Relaxed structures from a DFT study of Zn on Al's site in AlN (P63mc)

They can include metastable forms and reference structures, such as a clean host or a free molecule. Learned potentials proposed many of the starting structures, and made any amorphous part.

A periodic cell (Al149N150Zn, charge +1, net moment 2 μB), relaxed in r2SCAN:
300
Lattice="15.5355 0 0 -7.7677 13.4541 0 0 0 14.9367" pbc="T T T"
Al -0.006 1.802 0.004
Al 3.082 1.825 0.018
Al 9.341 1.795 0.007
Al 12.435 1.797 0.003
Al -1.557 4.487 0.001
Al 1.544 4.495 0.001
Al 4.639 4.519 0.004
Al 7.778 4.502 0.007
Al 10.876 4.486 0.001
Al -3.107 7.173 0.001
Al -0.003 7.174 0
Al 3.1 7.186 0.001
Al 6.21 7.184 0
Al 9.327 7.18 0.003
Al -4.657 9.858 0.004
Al -1.55 9.853 0.001
Al 1.558 9.856 0.001
Al 4.662 9.867 -0.001
Al 7.768 9.87 0.001
Al -3.093 12.52 0.018
Al 0.019 12.522 0.004
Al -6.213 12.558 0.004
Al 3.112 12.55 0
Al 6.217 12.557 0.001
N -0.001 1.796 1.901
N 3.103 1.799 1.906
N 9.325 1.792 1.903
N 12.43 1.795 1.901
N -1.556 4.485 1.901
N 1.551 4.486 1.901
N 4.654 4.494 1.903
N 7.768 4.489 1.903
N 10.872 4.484 1.901
N -3.109 7.175 1.901
N -0.003 7.175 1.9
N 3.103 7.178 1.901
N 6.213 7.178 1.901
N 9.322 7.178 1.901
N -4.66 9.866 1.901
N -1.554 9.864 1.901
N 1.554 9.862 1.901
N 4.661 9.867 1.9
N 7.769 9.868 1.901
N 0.004 12.547 1.903
N -6.211 12.559 1.902
N -3.105 12.552 1.906
N 3.108 12.556 1.901
N 6.216 12.558 1.901
N 6.213 1.794 2.014
Al 1.546 0.897 2.496
Al 4.632 0.881 2.502
Al 7.795 0.874 2.496
Al 10.883 0.893 2.493
Al 13.982 0.896 2.493
Al -0.003 3.59 2.492
Al 3.101 3.596 2.498
Al 6.208 3.624 2.496
Al 9.322 3.589 2.494
Al 12.428 3.588 2.492
Al -1.555 6.278 2.491
Al 1.551 6.282 2.492
Al 4.656 6.291 2.493
Al 7.768 6.288 2.493
Al 10.875 6.279 2.492
Al -3.107 8.966 2.492
Al 0.001 8.966 2.492
Al 3.108 8.97 2.492
Al 6.215 8.973 2.49
Al 9.32 8.971 2.493
Al -4.665 11.654 2.496
Al -1.55 11.652 2.498
Al 1.562 11.651 2.493
Al 4.664 11.659 2.49
Al 7.768 11.661 2.492
N 1.552 0.898 4.393
N 4.657 0.895 4.4
N 7.769 0.894 4.398
N 10.875 0.897 4.391
N 13.982 0.897 4.391
N -0.002 3.588 4.391
N 3.105 3.589 4.394
N 6.212 3.591 4.398
N 9.32 3.588 4.392
N 12.427 3.587 4.391
N -1.555 6.278 4.391
N 1.552 6.279 4.391
N 4.66 6.281 4.392
N 7.767 6.28 4.391
N 10.873 6.278 4.391
N -3.108 8.969 4.391
N 0 8.969 4.391
N 3.108 8.97 4.391
N 6.215 8.971 4.39
N 9.321 8.97 4.391
N -4.661 11.66 4.393
N -1.554 11.658 4.394
N 1.555 11.659 4.392
N 4.661 11.661 4.39
N 7.769 11.661 4.39
Al -0.003 1.795 4.982
Al 3.099 1.798 4.985
Al 6.214 1.794 4.98
Al 9.328 1.796 4.983
Al 12.43 1.794 4.981
Al -1.555 4.485 4.981
Al 1.548 4.488 4.982
Al 4.653 4.492 4.984
Al 7.773 4.49 4.983
Al 10.876 4.486 4.981
Al -3.108 7.174 4.981
Al -0.002 7.175 4.981
Al 3.104 7.178 4.981
Al 6.214 7.179 4.981
Al 9.322 7.177 4.981
Al -4.661 9.864 4.982
Al -1.554 9.861 4.982
Al 1.554 9.863 4.981
Al 4.661 9.867 4.98
Al 7.767 9.867 4.981
Al -3.108 12.549 4.985
Al 0.002 12.548 4.984
Al -6.216 12.557 4.983
Al 3.109 12.556 4.981
Al 6.214 12.557 4.981
N -0.001 1.794 6.881
N 3.107 1.794 6.884
N 6.214 1.794 6.88
N 9.32 1.793 6.882
N 12.427 1.794 6.881
N -1.555 4.484 6.88
N 1.551 4.485 6.88
N 4.66 4.486 6.882
N 7.766 4.485 6.882
N 10.873 4.484 6.882
N -3.109 7.175 6.88
N -0.002 7.175 6.88
N 3.106 7.176 6.88
N 6.214 7.177 6.88
N 9.32 7.175 6.881
N -4.661 9.866 6.881
N -1.555 9.865 6.88
N 1.553 9.866 6.88
N 4.661 9.867 6.88
N 7.768 9.867 6.88
N -6.215 12.557 6.881
N -3.108 12.557 6.884
N 0 12.557 6.882
N 3.107 12.557 6.88
N 6.214 12.558 6.88
Al 1.55 0.896 7.469
Al 4.66 0.897 7.47
Al 7.768 0.896 7.469
Al 10.877 0.895 7.469
Al 13.981 0.896 7.47
Al -0.003 3.588 7.47
Al 3.103 3.591 7.467
Al 6.213 3.589 7.469
Al 9.321 3.588 7.468
Al 12.428 3.588 7.47
Al -1.555 6.278 7.469
Al 1.551 6.28 7.469
Al 4.659 6.283 7.468
Al 7.767 6.282 7.469
Al 10.874 6.279 7.47
Al -3.108 8.967 7.47
Al 0 8.968 7.469
Al 3.107 8.97 7.468
Al 6.214 8.971 7.469
Al 9.32 8.97 7.47
Al -4.664 11.658 7.469
Al -1.554 11.656 7.467
Al 1.556 11.658 7.468
Al 4.662 11.66 7.469
Al 7.766 11.66 7.47
N 1.552 0.897 9.37
N 4.66 0.897 9.373
N 7.767 0.895 9.37
N 10.874 0.896 9.371
N 13.981 0.897 9.37
N -0.002 3.588 9.369
N 3.105 3.589 9.368
N 6.212 3.589 9.37
N 9.318 3.587 9.372
N 12.426 3.587 9.37
N -1.556 6.278 9.369
N 1.552 6.279 9.368
N 4.659 6.281 9.368
N 7.766 6.279 9.371
N 10.873 6.277 9.37
N -3.108 8.968 9.369
N -0.001 8.968 9.368
N 3.107 8.97 9.368
N 6.214 8.97 9.369
N 9.32 8.969 9.37
N -4.662 11.66 9.37
N -1.554 11.658 9.368
N 1.554 11.659 9.368
N 4.661 11.66 9.369
N 7.768 11.661 9.37
Al 3.103 1.797 9.948
Al -3.107 12.553 9.948
Al -0.003 1.795 9.957
Al 6.216 1.795 9.951
Al 9.322 1.792 9.953
Al 12.428 1.794 9.958
Al -1.556 4.485 9.958
Al 1.548 4.488 9.957
Al 4.656 4.49 9.951
Al 7.766 4.487 9.953
Al 10.875 4.485 9.959
Al -3.108 7.174 9.958
Al -0.002 7.175 9.957
Al 3.104 7.177 9.956
Al 6.212 7.179 9.957
Al 9.321 7.176 9.958
Al -4.661 9.864 9.957
Al -1.554 9.861 9.957
Al 1.553 9.864 9.956
Al 4.66 9.867 9.957
Al 7.767 9.867 9.958
Al -6.216 12.557 9.957
Al 0.002 12.552 9.951
Al 3.108 12.555 9.957
Al 6.214 12.557 9.958
N 0 1.795 11.858
N 3.105 1.799 11.854
N 6.218 1.797 11.86
N 9.322 1.793 11.859
N 12.428 1.793 11.859
N -1.557 4.484 11.858
N 1.549 4.486 11.857
N 4.652 4.49 11.852
N 7.767 4.486 11.859
N 10.871 4.483 11.86
N -3.11 7.174 11.858
N -0.003 7.174 11.857
N 3.104 7.177 11.855
N 6.212 7.177 11.858
N 9.32 7.176 11.859
N -4.66 9.866 11.858
N -1.555 9.863 11.857
N 1.553 9.863 11.855
N 4.66 9.867 11.858
N 7.768 9.868 11.858
N 0 12.548 11.852
N -6.212 12.559 11.859
N -3.104 12.553 11.854
N 3.107 12.556 11.858
N 6.215 12.558 11.858
Al 1.551 0.898 12.441
Al 4.66 0.897 12.403
Al 7.77 0.884 12.431
Al 10.878 0.893 12.446
Al 13.982 0.896 12.445
Al -0.004 3.589 12.446
Al 3.101 3.595 12.443
Al 6.203 3.597 12.431
Al 9.32 3.588 12.448
Al 12.427 3.587 12.447
Al -1.556 6.278 12.446
Al 1.551 6.282 12.445
Al 4.656 6.287 12.446
Al 7.765 6.284 12.446
Al 10.873 6.279 12.447
Al -3.108 8.966 12.446
Al 0.001 8.966 12.445
Al 3.107 8.97 12.445
Al 6.214 8.972 12.446
Al 9.32 8.971 12.445
Al -4.662 11.659 12.441
Al -1.551 11.652 12.443
Al 1.558 11.653 12.446
Al 4.663 11.659 12.446
Al 7.768 11.661 12.446
N 4.569 0.845 14.315
N 7.843 0.83 14.326
N 1.553 0.9 14.346
N 10.886 0.894 14.347
N 13.986 0.897 14.346
N -0.002 3.59 14.348
N 3.102 3.599 14.347
N 12.427 3.587 14.348
N 6.193 3.687 14.326
N -1.556 6.278 14.347
N 1.551 6.283 14.347
N 4.65 6.301 14.346
N 7.77 6.291 14.347
N 10.873 6.278 14.348
N -3.107 8.967 14.348
N 0.001 8.966 14.347
N 3.109 8.971 14.346
N 6.217 8.975 14.347
N 9.323 8.974 14.346
N 1.567 11.641 14.346
N -4.659 11.659 14.346
N -1.547 11.651 14.347
N 4.666 11.661 14.347
N 7.773 11.664 14.348
N 9.316 3.585 14.351
Zn 6.273 1.828 14.909

A periodic cell (Al149N150Zn, net moment 1 μB), relaxed in r2SCAN:
300
Lattice="15.5355 0 0 -7.7677 13.4541 0 0 0 14.9367" pbc="T T T"
Al -0.001 1.795 0.002
Al 3.107 1.797 0.004
Al 6.213 1.794 0.002
Al 9.32 1.794 0.002
Al 12.426 1.797 0.004
Al -1.555 4.485 0.001
Al 1.552 4.485 0.001
Al 4.659 4.485 0.001
Al 7.766 4.485 0.002
Al 10.874 4.485 0.001
Al -3.108 7.175 0.001
Al -0.001 7.176 0
Al 3.105 7.175 0.001
Al 6.211 7.174 0.004
Al 9.322 7.174 0.004
Al -4.661 9.866 0.002
Al -1.554 9.866 0.001
Al 1.552 9.866 0.001
Al 4.658 9.866 0.002
Al 7.766 9.859 0.008
Al -6.209 12.561 0.008
Al -3.106 12.557 0.004
Al -0.001 12.557 0.001
Al 3.103 12.557 0.004
Al 6.206 12.561 0.008
N -0.001 1.799 1.903
N 3.116 1.811 1.902
N 6.215 1.795 1.901
N 9.318 1.795 1.901
N 12.417 1.811 1.902
N -1.555 4.488 1.901
N 1.552 4.488 1.901
N 4.66 4.485 1.9
N 7.766 4.483 1.901
N 10.873 4.485 1.9
N -3.106 7.174 1.901
N -0.001 7.176 1.901
N 3.103 7.174 1.901
N 6.203 7.159 1.902
N 9.33 7.159 1.902
N 7.766 9.756 1.892
N -4.657 9.864 1.903
N -1.553 9.865 1.901
N 1.55 9.865 1.901
N 4.655 9.864 1.903
N -6.12 12.612 1.891
N -3.089 12.557 1.902
N -0.001 12.558 1.9
N 3.086 12.557 1.902
N 6.117 12.612 1.892
Zn 7.766 11.661 2.422
Al 1.562 0.912 2.488
Al 4.66 0.898 2.487
Al 7.766 0.897 2.489
Al 10.872 0.898 2.487
Al 13.971 0.912 2.488
Al -0.001 3.591 2.49
Al 3.108 3.595 2.491
Al 6.213 3.588 2.489
Al 9.32 3.588 2.489
Al 12.425 3.595 2.491
Al -1.553 6.28 2.49
Al 1.551 6.28 2.49
Al 4.655 6.273 2.491
Al 7.766 6.278 2.487
Al 10.878 6.273 2.491
Al -3.105 8.968 2.49
Al -0.001 8.968 2.49
Al 3.103 8.968 2.49
Al 6.205 8.954 2.488
Al 9.328 8.954 2.488
Al -4.644 11.661 2.488
Al -1.548 11.659 2.491
Al 1.545 11.659 2.491
Al 4.642 11.661 2.488
N 1.556 0.908 4.393
N 4.66 0.898 4.391
N 7.766 0.897 4.391
N 10.873 0.898 4.391
N 13.977 0.908 4.393
N -0.001 3.591 4.391
N 3.106 3.592 4.392
N 6.212 3.588 4.391
N 9.32 3.588 4.391
N 12.427 3.592 4.392
N -1.554 6.279 4.391
N 1.551 6.279 4.391
N 4.656 6.276 4.392
N 7.766 6.278 4.391
N 10.877 6.276 4.392
N -3.106 8.968 4.391
N -0.001 8.968 4.391
N 3.103 8.968 4.391
N 6.206 8.961 4.393
N 9.327 8.961 4.393
N -4.651 11.658 4.393
N -1.551 11.658 4.392
N 1.548 11.658 4.392
N 4.648 11.658 4.393
N 7.766 11.66 4.529
Al -0.001 1.798 4.979
Al 3.111 1.801 4.979
Al 6.214 1.795 4.979
Al 9.319 1.795 4.979
Al 12.422 1.801 4.979
Al -1.555 4.487 4.98
Al 1.552 4.487 4.98
Al 4.66 4.485 4.981
Al 7.766 4.484 4.979
Al 10.873 4.485 4.981
Al -3.107 7.175 4.98
Al -0.001 7.176 4.98
Al 3.104 7.175 4.98
Al 6.209 7.167 4.979
Al 9.324 7.167 4.979
Al 7.766 9.823 4.975
Al -4.658 9.864 4.979
Al -1.553 9.865 4.98
Al 1.551 9.865 4.98
Al 4.656 9.864 4.979
Al -6.178 12.579 4.974
Al -3.099 12.558 4.979
Al -0.001 12.558 4.981
Al 3.097 12.558 4.979
Al 6.176 12.579 4.975
N -0.001 1.796 6.88
N 3.107 1.795 6.88
N 6.213 1.794 6.879
N 9.319 1.794 6.879
N 12.425 1.795 6.88
N -1.555 4.485 6.881
N 1.552 4.485 6.881
N 4.66 4.485 6.881
N 7.766 4.484 6.879
N 10.873 4.485 6.881
N -3.108 7.175 6.881
N -0.001 7.176 6.881
N 3.105 7.175 6.881
N 6.212 7.174 6.88
N 9.32 7.174 6.88
N -4.66 9.866 6.88
N -1.554 9.866 6.881
N 1.552 9.866 6.881
N 4.658 9.866 6.88
N 7.766 9.863 6.88
N -6.213 12.559 6.88
N -3.106 12.558 6.88
N -0.001 12.558 6.881
N 3.104 12.558 6.88
N 6.21 12.559 6.88
Al 1.553 0.904 7.469
Al 4.661 0.898 7.469
Al 7.766 0.898 7.469
Al 10.872 0.898 7.469
Al 13.98 0.904 7.469
Al -0.001 3.591 7.469
Al 3.106 3.589 7.47
Al 6.213 3.588 7.469
Al 9.319 3.588 7.469
Al 12.427 3.589 7.47
Al -1.555 6.279 7.47
Al 1.552 6.279 7.47
Al 4.658 6.278 7.47
Al 7.766 6.277 7.469
Al 10.875 6.278 7.47
Al -3.106 8.968 7.469
Al -0.001 8.969 7.47
Al 3.103 8.968 7.469
Al 6.207 8.966 7.469
Al 9.326 8.966 7.469
Al -4.656 11.658 7.469
Al -1.553 11.66 7.47
Al 1.551 11.66 7.47
Al 4.653 11.658 7.469
Al 7.766 11.66 7.462
N 1.552 0.896 9.368
N 4.66 0.897 9.369
N 7.766 0.897 9.369
N 10.873 0.897 9.369
N 13.98 0.896 9.368
N -0.001 3.588 9.369
N 3.106 3.588 9.369
N 6.213 3.588 9.369
N 9.32 3.588 9.369
N 12.427 3.588 9.369
N -1.555 6.279 9.369
N 1.552 6.279 9.369
N 4.659 6.279 9.369
N 7.766 6.278 9.369
N 10.874 6.279 9.369
N -3.108 8.97 9.369
N -0.001 8.969 9.369
N 3.106 8.97 9.369
N 6.214 8.97 9.368
N 9.319 8.97 9.368
N -4.663 11.661 9.368
N -1.555 11.66 9.369
N 1.552 11.66 9.369
N 4.66 11.661 9.368
N 7.766 11.66 9.363
Al -0.001 1.795 9.957
Al 3.107 1.794 9.958
Al 6.213 1.794 9.959
Al 9.32 1.794 9.959
Al 12.426 1.794 9.959
Al -1.555 4.485 9.959
Al 1.552 4.485 9.959
Al 4.66 4.485 9.959
Al 7.766 4.484 9.96
Al 10.873 4.485 9.959
Al -3.108 7.176 9.959
Al -0.001 7.176 9.959
Al 3.106 7.176 9.959
Al 6.213 7.175 9.959
Al 9.32 7.175 9.959
Al -4.661 9.866 9.957
Al -1.555 9.866 9.959
Al 1.552 9.866 9.959
Al 4.659 9.866 9.958
Al 7.766 9.868 9.959
Al -6.217 12.557 9.959
Al -3.108 12.558 9.959
Al -0.001 12.558 9.959
Al 3.105 12.558 9.959
Al 6.214 12.557 9.959
N -0.001 1.794 11.857
N 3.106 1.794 11.857
N 6.213 1.794 11.859
N 9.32 1.794 11.859
N 12.427 1.794 11.858
N -1.555 4.485 11.858
N 1.552 4.485 11.858
N 4.659 4.485 11.858
N 7.766 4.485 11.859
N 10.873 4.485 11.858
N -3.108 7.176 11.858
N -0.001 7.176 11.858
N 3.106 7.176 11.858
N 6.213 7.176 11.858
N 9.32 7.176 11.858
N -4.662 9.867 11.857
N -1.555 9.866 11.858
N 1.552 9.866 11.858
N 4.66 9.867 11.857
N 7.766 9.868 11.859
N -6.217 12.557 11.859
N -3.109 12.557 11.858
N -0.001 12.558 11.858
N 3.106 12.557 11.858
N 6.214 12.557 11.859
Al 1.552 0.897 12.448
Al 4.659 0.897 12.449
Al 7.766 0.897 12.449
Al 10.874 0.897 12.449
Al 13.98 0.897 12.448
Al -0.001 3.588 12.449
Al 3.106 3.588 12.448
Al 6.213 3.588 12.449
Al 9.32 3.588 12.449
Al 12.427 3.588 12.448
Al -1.555 6.279 12.448
Al 1.552 6.279 12.448
Al 4.659 6.279 12.448
Al 7.766 6.279 12.449
Al 10.874 6.279 12.448
Al -3.108 8.969 12.449
Al -0.001 8.97 12.448
Al 3.105 8.969 12.449
Al 6.213 8.969 12.448
Al 9.32 8.969 12.448
Al -4.662 11.66 12.448
Al -1.555 11.66 12.448
Al 1.552 11.66 12.448
Al 4.659 11.66 12.448
Al 7.766 11.66 12.458
N 1.552 0.902 14.345
N 4.659 0.897 14.349
N 7.766 0.897 14.348
N 10.874 0.897 14.349
N 13.981 0.902 14.345
N -0.001 3.589 14.348
N 3.106 3.589 14.346
N 6.213 3.588 14.348
N 9.32 3.588 14.348
N 12.427 3.589 14.346
N -1.555 6.279 14.347
N 1.552 6.279 14.347
N 4.658 6.278 14.346
N 7.766 6.279 14.349
N 10.875 6.278 14.346
N -3.107 8.969 14.348
N -0.001 8.969 14.347
N 3.105 8.969 14.348
N 6.209 8.968 14.345
N 9.324 8.967 14.345
N -4.658 11.658 14.345
N -1.554 11.66 14.346
N 1.551 11.66 14.346
N 4.656 11.658 14.345
N 7.766 11.66 14.361

A periodic cell (Al149N150Zn, charge -1), relaxed in r2SCAN:
300
Lattice="15.5355 0 0 -7.7677 13.4541 0 0 0 14.9367" pbc="T T T"
Al -0.005 1.792 0.001
Al 3.106 1.795 0.002
Al 6.217 1.792 0.001
Al -1.553 4.487 0.002
Al 1.553 4.484 0.002
Al 4.659 4.484 0.002
Al 7.764 4.487 0.002
Al -3.108 7.175 0.001
Al -0.002 7.173 0.002
Al 3.106 7.18 0.001
Al 6.213 7.173 0.002
Al 9.319 7.175 0.001
Al -4.662 9.868 0.001
Al -6.213 12.558 0.002
Al -3.112 12.558 0.002
Zn 3.106 12.557 0.021
N 0 1.795 1.903
N 3.106 1.795 1.903
N 6.212 1.795 1.903
N 9.318 1.798 1.905
N 12.429 1.798 1.905
N -1.552 4.487 1.904
N 1.553 4.484 1.903
N 4.658 4.484 1.903
N 7.764 4.487 1.904
N 10.873 4.486 1.902
N -3.108 7.176 1.902
N -0.002 7.173 1.904
N 3.106 7.175 1.903
N 6.213 7.173 1.904
N 9.32 7.176 1.902
N -4.662 9.867 1.902
N -1.556 9.866 1.902
N 1.549 9.862 1.905
N 4.662 9.862 1.905
N 7.768 9.866 1.902
N -6.213 12.559 1.904
N -3.111 12.558 1.904
N -0.006 12.557 1.905
N 6.218 12.557 1.905
N 3.106 12.557 2.05
Al 1.551 0.897 2.49
Al 4.66 0.897 2.49
Al 7.772 0.894 2.487
Al 10.873 0.893 2.498
Al 13.975 0.894 2.487
Al -0.002 3.587 2.49
Al 3.106 3.588 2.491
Al 6.213 3.587 2.49
Al 9.32 3.586 2.488
Al 12.427 3.586 2.488
Al -1.555 6.279 2.491
Al 1.553 6.28 2.49
Al 4.659 6.28 2.49
Al 7.766 6.279 2.491
Al 10.873 6.278 2.489
Al -3.107 8.97 2.489
Al 0.001 8.97 2.488
Al 3.106 8.976 2.487
Al 6.211 8.97 2.488
Al 9.319 8.97 2.489
Al -4.662 11.661 2.491
Al -1.553 11.662 2.488
Al 1.556 11.662 2.498
Al 4.656 11.663 2.498
Al 7.765 11.662 2.488
N 1.553 0.898 4.391
N 4.658 0.898 4.391
N 7.765 0.898 4.392
N 10.873 0.916 4.409
N 13.982 0.898 4.392
N 0 3.589 4.391
N 3.106 3.588 4.392
N 6.212 3.589 4.391
N 9.318 3.593 4.391
N 12.429 3.593 4.391
N -1.556 6.279 4.392
N 1.552 6.278 4.391
N 4.659 6.278 4.391
N 7.767 6.279 4.392
N 10.873 6.28 4.39
N -3.11 8.969 4.39
N -0.005 8.966 4.391
N 3.106 8.968 4.392
N 6.216 8.966 4.391
N 9.321 8.969 4.39
N -4.662 11.66 4.392
N -1.56 11.66 4.391
N 1.536 11.651 4.409
N 4.676 11.651 4.409
N 7.772 11.66 4.391
Al 3.106 12.557 4.948
Al -0.002 1.794 4.978
Al 3.106 1.794 4.98
Al 6.214 1.794 4.978
Al 9.319 1.797 4.981
Al 12.428 1.797 4.981
Al -1.555 4.486 4.979
Al 1.552 4.485 4.98
Al 4.659 4.485 4.98
Al 7.766 4.486 4.979
Al 10.873 4.485 4.978
Al -3.109 7.176 4.979
Al -0.002 7.175 4.979
Al 3.106 7.177 4.978
Al 6.213 7.175 4.979
Al 9.32 7.176 4.979
Al -4.662 9.866 4.979
Al -1.555 9.867 4.978
Al 1.55 9.864 4.981
Al 4.662 9.864 4.981
Al 7.766 9.867 4.978
Al -6.215 12.557 4.979
Al -3.109 12.557 4.979
Al -0.005 12.556 4.981
Al 6.216 12.556 4.981
N 0.001 1.796 6.878
N 3.106 1.795 6.88
N 6.21 1.796 6.878
N 9.316 1.797 6.881
N 12.431 1.798 6.881
N -1.554 4.486 6.88
N 1.553 4.485 6.88
N 4.659 4.485 6.88
N 7.765 4.486 6.879
N 10.873 4.486 6.878
N -3.109 7.176 6.88
N -0.002 7.174 6.88
N 3.106 7.173 6.878
N 6.213 7.174 6.879
N 9.32 7.176 6.88
N -4.662 9.866 6.88
N -1.556 9.866 6.878
N 1.551 9.862 6.881
N 4.66 9.862 6.881
N 7.768 9.866 6.878
N -6.214 12.558 6.88
N -3.11 12.558 6.88
N -0.006 12.559 6.881
N 3.106 12.557 6.864
N 6.218 12.559 6.881
Al 1.552 0.897 7.469
Al 4.659 0.897 7.469
Al 7.765 0.898 7.467
Al 10.873 0.894 7.458
Al 13.982 0.898 7.467
Al -0.001 3.588 7.469
Al 3.106 3.588 7.47
Al 6.213 3.588 7.469
Al 9.32 3.588 7.469
Al 12.427 3.588 7.469
Al -1.555 6.279 7.47
Al 1.552 6.279 7.469
Al 4.659 6.279 7.469
Al 7.766 6.279 7.47
Al 10.873 6.278 7.47
Al -3.108 8.97 7.47
Al -0.002 8.969 7.469
Al 3.106 8.968 7.467
Al 6.213 8.969 7.469
Al 9.319 8.97 7.47
Al -4.662 11.661 7.47
Al -1.555 11.66 7.469
Al 1.555 11.662 7.458
Al 4.657 11.662 7.458
Al 7.767 11.66 7.469
N 1.553 0.897 9.369
N 4.659 0.897 9.369
N 7.764 0.899 9.362
N 10.873 0.897 9.358
N 13.983 0.899 9.362
N -0.001 3.588 9.369
N 3.106 3.588 9.37
N 6.212 3.588 9.369
N 9.32 3.591 9.366
N 12.427 3.591 9.366
N -1.555 6.279 9.369
N 1.552 6.278 9.369
N 4.659 6.278 9.369
N 7.767 6.279 9.369
N 10.873 6.279 9.37
N -3.109 8.969 9.37
N -0.004 8.968 9.366
N 3.106 8.966 9.362
N 6.215 8.968 9.366
N 9.32 8.969 9.37
N -4.662 11.66 9.369
N -1.557 11.659 9.366
N 1.552 11.66 9.358
N 4.659 11.66 9.358
N 7.769 11.659 9.366
Al -0.003 1.793 9.96
Al 3.106 1.793 9.96
Al 6.215 1.793 9.96
Al 9.32 1.792 9.954
Al 12.426 1.792 9.954
Al -1.556 4.484 9.96
Al 1.552 4.485 9.96
Al 4.66 4.485 9.96
Al 7.767 4.484 9.96
Al 10.873 4.483 9.961
Al -3.108 7.176 9.961
Al -0.001 7.177 9.96
Al 3.106 7.178 9.96
Al 6.213 7.177 9.96
Al 9.32 7.176 9.961
Al -4.662 9.867 9.961
Al -1.553 9.867 9.961
Al 1.553 9.868 9.954
Al 4.658 9.868 9.954
Al 7.765 9.867 9.961
Al -6.217 12.557 9.96
Al -3.107 12.557 9.96
Al 0 12.558 9.954
Al 3.106 12.557 9.96
Al 6.211 12.558 9.954
N 9.314 1.797 11.844
N 12.433 1.797 11.844
N 1.553 9.86 11.844
N 4.659 9.86 11.844
N -0.007 12.561 11.844
N 6.219 12.561 11.844
N 0 1.795 11.858
N 3.106 1.794 11.859
N 6.211 1.795 11.858
N -1.554 4.486 11.858
N 1.552 4.485 11.859
N 4.659 4.485 11.859
N 7.765 4.486 11.858
N 10.873 4.484 11.86
N -3.108 7.176 11.86
N -0.002 7.174 11.858
N 3.106 7.174 11.858
N 6.213 7.174 11.858
N 9.32 7.176 11.86
N -4.662 9.867 11.86
N -1.554 9.867 11.86
N 7.766 9.867 11.86
N -6.214 12.558 11.858
N -3.11 12.558 11.858
N 3.106 12.557 11.851
Al 1.551 0.897 12.45
Al 4.66 0.897 12.45
Al 7.771 0.894 12.448
Al 13.976 0.894 12.448
Al -0.002 3.587 12.45
Al 3.106 3.588 12.449
Al 6.214 3.587 12.45
Al 1.552 6.28 12.45
Al 4.659 6.28 12.45
Al 3.106 8.975 12.448
Al 10.873 0.9 12.459
Al 9.319 3.582 12.452
Al 12.428 3.582 12.452
Al -1.554 6.278 12.45
Al 7.765 6.278 12.45
Al 10.873 6.277 12.451
Al -3.107 8.971 12.451
Al 0.004 8.972 12.452
Al 6.208 8.972 12.452
Al 9.318 8.971 12.451
Al -4.662 11.662 12.45
Al -1.55 11.664 12.452
Al 1.55 11.659 12.459
Al 4.662 11.659 12.459
Al 7.762 11.664 12.452
N 1.554 0.899 14.35
N 4.657 0.899 14.35
N 7.763 0.899 14.348
N 13.984 0.899 14.348
N 10.873 1.012 14.311
N 0.002 3.589 14.35
N 3.106 3.588 14.349
N 6.21 3.589 14.35
N 9.308 3.604 14.35
N 12.439 3.604 14.35
N -1.554 6.278 14.35
N 1.553 6.276 14.35
N 4.658 6.276 14.35
N 7.766 6.278 14.349
N 10.873 6.28 14.35
N -0.009 8.952 14.35
N 3.106 8.965 14.347
N 6.221 8.952 14.35
N 9.321 8.969 14.35
N 1.452 11.603 14.311
N 4.759 11.603 14.311
N -4.662 11.661 14.35
N -1.574 11.662 14.35
N 7.786 11.662 14.35
N -3.11 8.969 14.35
Al 9.328 1.796 14.934
Al 12.419 1.796 14.934
Al 10.873 4.481 14.934
Al -1.551 9.869 14.934
Al 1.546 9.873 14.934
Al 4.665 9.873 14.934
Al 7.763 9.869 14.934
Al 0.001 12.549 14.934
Al 6.21 12.549 14.934
